Relaxed structures: P42/mnm CoGa3(001) on Pm-3m BaNbO3(100)

2 cells of CoGa3(001) on 5 of BaNbO3(100), with [1-10] along [012]; the film is strained by +4.9% and +4.9% in the plane and −4.8% along its normal. The learned potential PET-MAD placed the film on the substrate, for up to three pairs of terminations. DFT then relaxed up to 6 Å on each side of the interface, with the rest of the substrate held and the rest of the film rigid, and the same atoms of each slab alone.

The interface (15 Ba, 16 Co, 48 Ga, 15 Nb and 45 O atoms), relaxed in r2SCAN+rVV10:
139
Lattice="4.0871 8.1741 0 -8.1741 4.0871 0 0 0 35.84" pbc="T T F"
O -2.047 2.039 6.716
O -6.134 6.126 6.716
O -2.047 6.126 6.716
O 2.041 6.126 6.716
O -2.047 10.213 6.716
Ba -8.168 4.086 6.8
Ba -4.081 4.086 6.8
Ba 0.006 4.086 6.8
Ba -4.081 8.173 6.8
Ba 0.006 8.173 6.8
Nb -2.044 2.041 8.729
O 0 2.042 8.729
O -6.129 4.084 8.729
O -2.042 4.084 8.729
Nb -6.131 6.128 8.729
O -4.087 6.129 8.729
Nb -2.044 6.128 8.729
O 0 6.129 8.729
Nb 2.043 6.128 8.729
O -6.129 8.171 8.729
O -2.042 8.171 8.729
O 2.045 8.171 8.729
O -4.087 10.216 8.729
Nb -2.044 10.215 8.729
O 0 10.216 8.729
O -2.044 2.043 10.78
Ba -4.09 4.083 10.814
Ba -0.003 4.083 10.814
O -6.131 6.13 10.78
O -2.044 6.13 10.78
O 2.043 6.13 10.78
Ba -4.09 8.17 10.814
Ba -0.003 8.17 10.814
Ba 4.085 8.17 10.814
O -2.044 10.217 10.78
O -4.088 2.047 12.805
Nb -2.049 2.048 12.827
O -0.003 2.045 12.809
O -6.131 4.085 12.814
O -2.042 4.091 12.804
O 2.042 4.084 12.803
Nb -6.135 6.13 12.834
O -4.087 6.13 12.82
Nb -2.039 6.13 12.831
O 0.003 6.128 12.809
Nb 2.049 6.129 12.826
O -2.043 8.176 12.812
O 2.043 8.174 12.818
O -4.085 10.216 12.803
Nb -2.043 10.218 12.837
O -2.068 2.084 14.849
O 2.082 6.095 14.842
Ba -4.115 4.115 14.918
Ba -0.002 4.083 14.872
O -6.158 6.137 14.856
O -2.015 6.131 14.858
Ba -4.066 8.149 14.907
Ba -0.006 8.194 14.909
O -2.04 10.216 14.867
Ba -4.089 12.249 14.91
O -4.076 6.142 16.722
O 2.039 8.171 16.671
O -0.049 1.976 16.776
O -4.092 2.052 16.844
O -6.109 4.086 16.828
O 2.022 4.088 16.844
O 0.035 6.192 16.756
O -2.063 8.18 16.843
Nb -2.135 2.123 16.888
O -2.034 4.101 16.86
Nb 2.108 6.046 16.885
O -4.07 10.203 16.867
Nb -6.222 6.145 16.97
Nb -1.967 6.109 16.953
Nb -2.075 10.219 16.974
Co -0.202 1.77 18.699
Co -5.965 4.269 18.738
Co 0.178 6.346 18.667
Ga -4.136 6.415 18.709
Ga 2.065 8.153 18.684
Co -2.17 7.994 18.77
Ga 0.013 4.061 18.971
Ga -1.58 10.223 19.628
Ga -4.026 3.989 20.024
Ga -1.768 5.932 20.041
Ga -3.816 11.944 19.961
Ga -6.427 6.284 20.057
Ga -0.189 8.167 20.143
Ga -1.923 2.433 20.178
Ga 1.901 5.741 20.158
Ga -3.898 8.662 20.218
Co -5.783 7.928 21.733
Co 0.284 9.986 21.671
Ga -0.032 4.077 21.842
Co -2.437 4.389 21.759
Ga -4.105 6.181 21.841
Ga 2.023 8.234 21.802
Co -4.55 10.513 21.767
Ga -2.142 10.306 22.102
Ga -1.945 2.48 23.239
Ga -4.271 3.718 23.237
Ga 1.803 5.741 23.234
Ga -0.44 8.363 23.244
Ga -7.846 3.978 23.276
Ga -1.648 5.991 23.274
Ga -6.575 6.361 23.301
Ga -4.011 8.617 23.285
Co -0.286 1.692 24.773
Ga -0.033 4.121 24.774
Co -5.932 4.509 24.777
Ga -4.128 6.166 24.777
Co 0.199 6.552 24.777
Co -2.329 7.822 24.773
Ga 2.003 8.21 24.777
Ga -2.076 10.252 24.774
Ga -1.684 5.938 26.238
Ga -6.571 6.39 26.236
Ga -0.44 8.433 26.236
Ga -3.728 12.068 26.238
Ga -1.893 2.493 26.318
Ga -4.327 3.709 26.318
Ga 1.804 5.753 26.318
Ga -3.936 8.623 26.318
Co -2.48 4.358 27.841
Co -5.786 7.976 27.839
Co 0.344 10.019 27.839
Co -4.524 10.488 27.841
Ga -0.048 4.112 27.975
Ga -4.133 6.168 27.972
Ga 1.997 8.212 27.972
Ga -2.091 10.243 27.975
Ga -1.691 2.386 29.142
Ga -4.548 3.818 29.127
Ga -7.749 4.077 29.108
Ga 1.583 5.862 29.127
Ga -1.618 6.12 29.108
Ga -6.645 6.211 29.119
Ga -0.515 8.255 29.119
Ga -3.734 8.517 29.142

The strained slab of P42/mnm CoGa3(001) alone (16 Co and 48 Ga atoms), relaxed in r2SCAN+rVV10:
64
Lattice="4.0871 8.1741 0 -8.1741 4.0871 0 0 0 24" pbc="T T F"
Ga -0.044 4.157 6.79
Ga -4.13 6.2 6.79
Ga 2.001 8.244 6.79
Ga -2.087 10.288 6.79
Co -0.313 1.738 7.123
Co -5.904 4.533 7.121
Co 0.226 6.577 7.121
Co -2.357 7.868 7.123
Ga -1.73 5.892 8.195
Ga -6.53 6.51 8.194
Ga -0.4 8.553 8.194
Ga -3.773 12.023 8.196
Ga -1.951 2.556 8.385
Ga -4.269 3.715 8.386
Ga 1.862 5.758 8.386
Ga -3.994 8.686 8.385
Ga -0.044 4.154 9.795
Ga -4.13 6.202 9.795
Ga 2.001 8.245 9.795
Ga -2.087 10.284 9.795
Co -2.47 4.413 9.932
Co -5.791 7.988 9.933
Co 0.339 10.032 9.933
Co -4.514 10.543 9.932
Ga -1.903 2.533 11.392
Ga -4.317 3.741 11.387
Ga 1.813 5.784 11.388
Ga -3.947 8.664 11.392
Ga -7.811 3.946 11.461
Ga -1.681 5.989 11.461
Ga -6.577 6.407 11.459
Ga -0.446 8.451 11.459
Co -0.286 1.726 12.903
Ga -0.032 4.155 12.905
Co -5.932 4.543 12.907
Ga -4.128 6.2 12.908
Co 0.199 6.587 12.907
Co -2.329 7.856 12.903
Ga 2.003 8.244 12.908
Ga -2.076 10.286 12.905
Ga -1.893 2.527 14.449
Ga -4.327 3.744 14.449
Ga -7.815 3.928 14.369
Ga 1.804 5.787 14.449
Ga -1.684 5.972 14.369
Ga -6.571 6.424 14.367
Ga -0.44 8.467 14.367
Ga -3.936 8.657 14.449
Co -3.743 1.879 15.97
Co -2.48 4.392 15.972
Co -5.786 8.01 15.97
Co -4.524 10.522 15.972
Ga -0.048 4.147 16.105
Ga -4.133 6.202 16.102
Ga 1.997 8.246 16.102
Ga -2.091 10.277 16.105
Ga -7.749 4.111 17.239
Ga -6.645 6.245 17.249
Ga -1.618 6.154 17.239
Ga -0.515 8.289 17.249
Ga -1.691 2.42 17.273
Ga -4.548 3.852 17.257
Ga 1.583 5.896 17.257
Ga -3.734 8.551 17.273

The interface (15 Ba, 16 Co, 48 Ga, 15 Nb and 45 O atoms), relaxed in r2SCAN+rVV10:
139
Lattice="4.0871 8.1741 0 -8.1741 4.0871 0 0 0 35.84" pbc="T T F"
O -2.047 2.039 6.549
O -6.134 6.126 6.549
O -2.047 6.126 6.549
O 2.041 6.126 6.549
O -2.047 10.213 6.549
Ba -8.168 4.086 6.633
Ba -4.081 4.086 6.633
Ba 0.006 4.086 6.633
Ba -4.081 8.173 6.633
Ba 0.006 8.173 6.633
Nb -2.044 2.041 8.562
O 0 2.042 8.562
O -6.129 4.084 8.562
O -2.042 4.084 8.562
Nb -6.131 6.128 8.562
O -4.087 6.129 8.562
Nb -2.044 6.128 8.562
O 0 6.129 8.562
Nb 2.043 6.128 8.562
O -6.129 8.171 8.562
O -2.042 8.171 8.562
O 2.045 8.171 8.562
O -4.087 10.216 8.562
Nb -2.044 10.215 8.562
O 0 10.216 8.562
O -2.044 2.043 10.613
Ba -4.09 4.083 10.647
Ba -0.003 4.083 10.647
O -6.131 6.13 10.613
O -2.044 6.13 10.613
O 2.043 6.13 10.613
Ba -4.09 8.17 10.647
Ba -0.003 8.17 10.647
Ba 4.085 8.17 10.647
O -2.044 10.217 10.613
O -4.087 2.043 12.648
O -0.001 2.042 12.647
O -6.13 4.084 12.648
O -2.046 4.087 12.648
O 2.041 4.083 12.647
O -4.089 6.128 12.649
O -2.044 8.173 12.646
O 2.045 8.175 12.648
Nb -2.041 2.041 12.663
Nb -6.135 6.13 12.663
Nb -2.051 6.127 12.67
O -0.003 6.128 12.65
Nb 2.043 6.129 12.655
O -4.085 10.217 12.651
Nb -2.037 10.218 12.67
O -2.024 2.05 14.7
Ba -0.014 4.099 14.735
O -6.151 6.122 14.699
O -2.065 6.133 14.691
O 2.043 6.13 14.684
Ba -4.08 8.161 14.742
Ba -0.007 8.186 14.743
O -2.022 10.213 14.691
Ba -4.073 12.247 14.734
Ba -4.087 4.086 14.78
O 0.027 6.181 16.613
O -4.113 10.167 16.612
O 0.001 2.043 16.664
Nb -2.002 2.063 16.734
O -6.14 4.085 16.68
O -2.032 4.088 16.681
O 2.016 4.064 16.688
Nb -6.17 6.111 16.734
Nb 2.044 6.13 16.706
O -4.147 6.165 16.672
O -2.043 8.174 16.667
O 2.073 8.196 16.688
O 0.061 10.182 16.674
Nb -2.037 6.187 16.795
Nb -2.049 10.161 16.795
Ga -6.357 3.877 18.801
Ga 1.789 4.089 18.821
Ga -1.813 4.297 18.801
Ga -0.028 6.066 18.783
Ga -3.811 6.434 18.804
Ga 2.301 8.173 18.821
Ga -0.274 9.916 18.803
Ga -4.057 10.284 18.783
Ga 0.001 2.044 19.531
Ga -2.042 8.175 19.556
Co -2.302 2.25 19.818
Co -5.87 5.926 19.815
Ga -4.085 4.089 20.141
Co 0.36 7.921 20.189
Co -4.444 8.429 20.189
Ga 2.044 6.131 20.72
Ga -1.586 3.78 21.635
Ga -6.584 4.396 21.633
Ga -0.552 6.318 21.64
Ga -3.531 10.033 21.64
Ga -3.908 6.632 21.674
Ga -6.312 7.576 21.661
Ga 2.231 8.773 21.661
Ga -0.172 9.719 21.674
Ga -4.084 4.088 22.948
Co 0.244 4.453 23.136
Co 3.849 7.811 23.138
Ga 0.006 2.045 23.167
Co -2.297 5.73 23.165
Ga -2.038 8.176 23.152
Co -1.785 10.62 23.164
Ga 2.048 6.133 23.34
Ga -1.625 3.893 24.624
Ga -6.54 4.282 24.62
Ga -0.409 6.326 24.62
Ga -3.669 10.023 24.624
Ga -3.894 6.546 24.655
Ga -6.325 7.772 24.664
Ga 2.236 8.59 24.655
Ga -0.194 9.816 24.664
Co -2.432 2.288 26.137
Co -5.742 5.891 26.134
Co 0.389 7.935 26.134
Co -4.475 8.418 26.137
Ga -0.001 2.038 26.216
Ga -4.086 4.091 26.219
Ga 2.044 6.134 26.219
Ga -2.045 8.169 26.216
Ga -3.909 6.551 27.648
Ga -6.311 7.758 27.648
Ga 2.222 8.594 27.648
Ga -0.18 9.802 27.648
Ga -1.669 3.809 27.814
Ga -6.495 4.373 27.821
Ga -0.364 6.417 27.821
Ga -3.713 9.939 27.814
Co 0.255 4.474 28.989
Co -2.291 5.748 28.986
Co 3.84 7.792 28.986
Co -1.789 10.604 28.989
Ga 0.005 2.045 29.31
Ga -4.084 4.089 29.309
Ga 2.047 6.132 29.309
Ga -2.039 8.176 29.31

The strained slab of P42/mnm CoGa3(001) alone (16 Co and 48 Ga atoms), relaxed in r2SCAN+rVV10:
64
Lattice="4.0871 8.1741 0 -8.1741 4.0871 0 0 0 24" pbc="T T F"
Ga 1.731 3.524 6.751
Ga -6.092 3.681 6.758
Ga -0.871 3.905 6.757
Ga -1.155 6.325 6.754
Ga -3.757 6.704 6.751
Ga 2.2 8.397 6.754
Ga -0.139 10.003 6.753
Ga -4.111 10.631 6.757
Ga 0.144 1.652 7.821
Ga -3.68 4.222 7.82
Ga 1.653 6.005 7.822
Ga -2.171 8.574 7.822
Co -2.211 2.297 8.008
Co -5.609 5.72 8.008
Co 0.185 7.931 8.008
Co -4.591 8.595 8.01
Ga -1.539 3.888 9.617
Ga -6.48 4.227 9.616
Ga -0.487 6.338 9.616
Ga -3.929 6.596 9.601
Ga -6.272 7.719 9.601
Ga 2.183 8.605 9.604
Ga -0.122 9.799 9.602
Ga -3.72 10.088 9.617
Ga 0.033 2.04 11.023
Ga -4.058 4.08 11.018
Ga 2.035 6.146 11.017
Ga -2.053 8.187 11.023
Co 0.263 4.476 11.14
Co -2.289 5.75 11.141
Co 3.843 7.795 11.142
Co -1.781 10.606 11.141
Ga -1.618 3.896 12.6
Ga -6.533 4.286 12.596
Ga -0.402 6.329 12.596
Ga -3.888 6.55 12.631
Ga -6.318 7.776 12.64
Ga 2.243 8.594 12.631
Ga -0.187 9.82 12.64
Ga -3.662 10.027 12.6
Co -2.425 2.292 14.113
Co -5.735 5.895 14.11
Co 0.395 7.939 14.11
Co -4.468 8.422 14.113
Ga 0.005 2.042 14.192
Ga -4.08 4.094 14.195
Ga 2.051 6.138 14.195
Ga -2.038 8.173 14.192
Ga -3.902 6.554 15.624
Ga -6.304 7.762 15.624
Ga 2.228 8.598 15.624
Ga -0.174 9.805 15.624
Ga -1.663 3.813 15.79
Ga -6.488 4.377 15.797
Ga -0.358 6.421 15.797
Ga -3.706 9.943 15.79
Co 0.261 4.478 16.965
Co -2.284 5.752 16.962
Co 3.847 7.795 16.962
Co -1.782 10.608 16.965
Ga 0.011 2.049 17.286
Ga -4.077 4.092 17.285
Ga 2.054 6.136 17.285
Ga -2.032 8.18 17.286

The interface (15 Ba, 16 Co, 48 Ga, 15 Nb and 45 O atoms), relaxed in r2SCAN+rVV10:
139
Lattice="4.0871 8.1741 0 -8.1741 4.0871 0 0 0 38.4" pbc="T T F"
O -2.047 2.039 7.536
O -6.134 6.126 7.536
O -2.047 6.126 7.536
O 2.041 6.126 7.536
O -2.047 10.213 7.536
Ba -8.168 4.086 7.62
Ba -4.081 4.086 7.62
Ba 0.006 4.086 7.62
Ba -4.081 8.173 7.62
Ba 0.006 8.173 7.62
Nb -2.044 2.041 9.549
O 0 2.042 9.549
O -6.129 4.084 9.549
O -2.042 4.084 9.549
Nb -6.131 6.128 9.549
O -4.087 6.129 9.549
Nb -2.044 6.128 9.549
O 0 6.129 9.549
Nb 2.043 6.128 9.549
O -6.129 8.171 9.549
O -2.042 8.171 9.549
O 2.045 8.171 9.549
O -4.087 10.216 9.549
Nb -2.044 10.215 9.549
O 0 10.216 9.549
O -2.044 2.043 11.6
Ba -4.09 4.083 11.634
Ba -0.003 4.083 11.634
O -6.131 6.13 11.6
O -2.044 6.13 11.6
O 2.043 6.13 11.6
Ba -4.09 8.17 11.634
Ba -0.003 8.17 11.634
Ba 4.085 8.17 11.634
O -2.044 10.217 11.6
O -4.087 2.043 13.618
O 0.001 2.042 13.613
O -6.133 4.087 13.637
O -2.045 4.086 13.626
O 2.042 4.086 13.627
O -4.09 6.133 13.637
Nb -2.044 6.134 13.644
O -0.003 6.128 13.625
O -2.042 8.173 13.63
O 2.044 8.169 13.607
O -4.087 10.215 13.634
Nb -2.043 2.042 13.669
Nb -6.132 6.128 13.662
Nb 2.04 6.127 13.661
Nb -2.044 10.216 13.66
O -2.044 2.01 15.608
O 2.034 6.141 15.648
Ba -4.058 4.081 15.74
Ba -0.039 4.073 15.749
O -6.151 6.146 15.663
O -2.05 6.126 15.686
Ba -4.093 8.223 15.727
Ba 0.057 8.185 15.743
O -2.026 10.186 15.673
Ba 4.059 8.185 15.78
O -4.035 2.025 17.593
O -0.075 2.064 17.618
O -6.083 4.112 17.612
O -2.111 4.054 17.627
O 2.032 4.108 17.625
O 0.02 6.134 17.649
O -4.1 10.213 17.617
Nb -6.106 6.202 17.744
O -4.088 6.223 17.659
Nb -2.078 6.267 17.706
O -1.988 8.175 17.682
O 2.041 8.183 17.759
Nb -1.9 10.253 17.768
Nb 2.015 6.069 17.858
Nb -2.049 2.007 18.003
Ga -2.353 4.322 19.641
Ga -3.981 10.21 19.627
Ga -6.33 4.197 19.729
Ga 0.34 2.442 19.801
Ga -0.097 5.499 19.765
Ga -4.193 6.115 20.071
Ga 2.069 8.133 20.12
Co 2.047 5.875 20.448
Ga -1.66 9.616 20.408
Co -1.879 2.199 20.494
Co -4.307 3.447 20.778
Co -3.757 8.338 21.16
Ga -6.026 7.753 21.531
Ga -1.806 7.368 21.85
Ga 0.479 9.713 22.027
Ga -0.283 1.47 22.196
Ga -2.561 4.03 22.306
Ga 0.525 6.378 22.252
Ga -4.627 10.259 22.287
Ga -5.748 4.31 22.361
Ga -4.029 6.578 23.098
Ga -2.162 9.845 23.198
Ga 0.07 3.954 23.444
Co -6.482 6.296 23.505
Co -1.55 5.724 23.596
Ga 2.108 8.091 23.623
Co -0.289 8.247 23.693
Co -3.643 11.914 23.685
Ga -0.125 1.487 25.096
Ga -2.399 4.148 25.127
Ga -5.862 4.366 25.087
Ga 0.268 6.409 25.087
Ga -2.169 7.617 25.096
Ga -5.652 7.84 25.131
Ga 0.478 9.884 25.131
Ga -4.442 10.279 25.127
Co -1.734 2.295 26.599
Co -4.263 3.563 26.61
Co 1.868 5.606 26.61
Co -3.777 8.426 26.599
Ga 0.047 3.98 26.679
Ga -4.024 5.976 26.688
Ga 2.107 8.019 26.688
Ga -1.996 10.111 26.679
Ga -5.708 7.781 28.031
Ga 0.422 9.824 28.031
Ga -0.115 1.489 28.134
Ga -2.159 7.62 28.134
Ga -2.366 4.07 28.156
Ga -4.41 10.201 28.156
Ga -5.758 4.317 28.331
Ga 0.372 6.361 28.331
Co -1.567 5.765 29.504
Co -3.61 11.896 29.504
Co -6.427 6.29 29.662
Co -0.296 8.334 29.662
Ga 0.015 3.994 29.907
Ga -3.924 5.518 29.87
Ga 2.207 7.561 29.87
Ga -2.028 10.124 29.907
Ga -2.874 1.686 30.675
Ga -4.918 7.817 30.675
Ga -0.235 1.452 30.87
Ga -2.279 7.583 30.87

The strained slab of P42/mnm CoGa3(001) alone (16 Co and 48 Ga atoms), relaxed in r2SCAN+rVV10:
64
Lattice="4.0871 8.1741 0 -8.1741 4.0871 0 0 0 25.6" pbc="T T F"
Ga -4.3 10.265 7.036
Ga -2.19 3.974 7.094
Ga 0.025 1.89 7.167
Ga -6.371 4.218 7.162
Ga 0.18 4.84 7.294
Ga -4.003 6.047 7.94
Ga 2.043 8.04 7.944
Ga -1.873 9.876 7.881
Co -4.303 3.612 8.257
Co 1.989 5.742 8.373
Co -3.787 8.409 8.45
Co -1.867 2.122 8.504
Ga -5.824 7.761 9.469
Ga 0.24 9.758 9.535
Ga -2.104 7.615 9.743
Ga -0.066 1.467 9.811
Ga -2.44 4.073 9.79
Ga 0.305 6.377 9.813
Ga -4.365 10.284 9.819
Ga -5.851 4.362 9.854
Ga -4.021 6.118 11.034
Ga 2.11 8.177 10.978
Ga 0.062 3.935 11.069
Ga -1.973 10.072 11.2
Co -1.587 5.732 11.279
Co -6.442 6.275 11.285
Co -0.335 8.276 11.305
Co -3.608 11.88 11.385
Ga -0.119 1.492 12.768
Ga -2.393 4.153 12.799
Ga -5.856 4.37 12.759
Ga 0.274 6.414 12.759
Ga -2.163 7.622 12.768
Ga -5.646 7.845 12.802
Ga 0.484 9.888 12.802
Ga -4.436 10.283 12.799
Co -1.727 2.3 14.27
Co -4.257 3.567 14.282
Co 1.874 5.611 14.282
Co -3.771 8.431 14.27
Ga 0.053 3.985 14.35
Ga -4.018 5.981 14.359
Ga 2.113 8.024 14.359
Ga -1.99 10.116 14.35
Ga -5.702 7.786 15.703
Ga 0.428 9.829 15.703
Ga -0.109 1.494 15.806
Ga -2.36 4.075 15.828
Ga -2.152 7.624 15.806
Ga -4.404 10.206 15.828
Ga -5.752 4.322 16.002
Ga 0.379 6.365 16.002
Co -1.561 5.77 17.176
Co -3.604 11.901 17.176
Co -6.421 6.295 17.334
Co -0.29 8.339 17.334
Ga -3.918 5.522 17.541
Ga 2.213 7.566 17.541
Ga 0.021 3.998 17.579
Ga -2.022 10.129 17.579
Ga -2.868 1.691 18.346
Ga -4.912 7.822 18.346
Ga -0.229 1.457 18.542
Ga -2.272 7.588 18.542
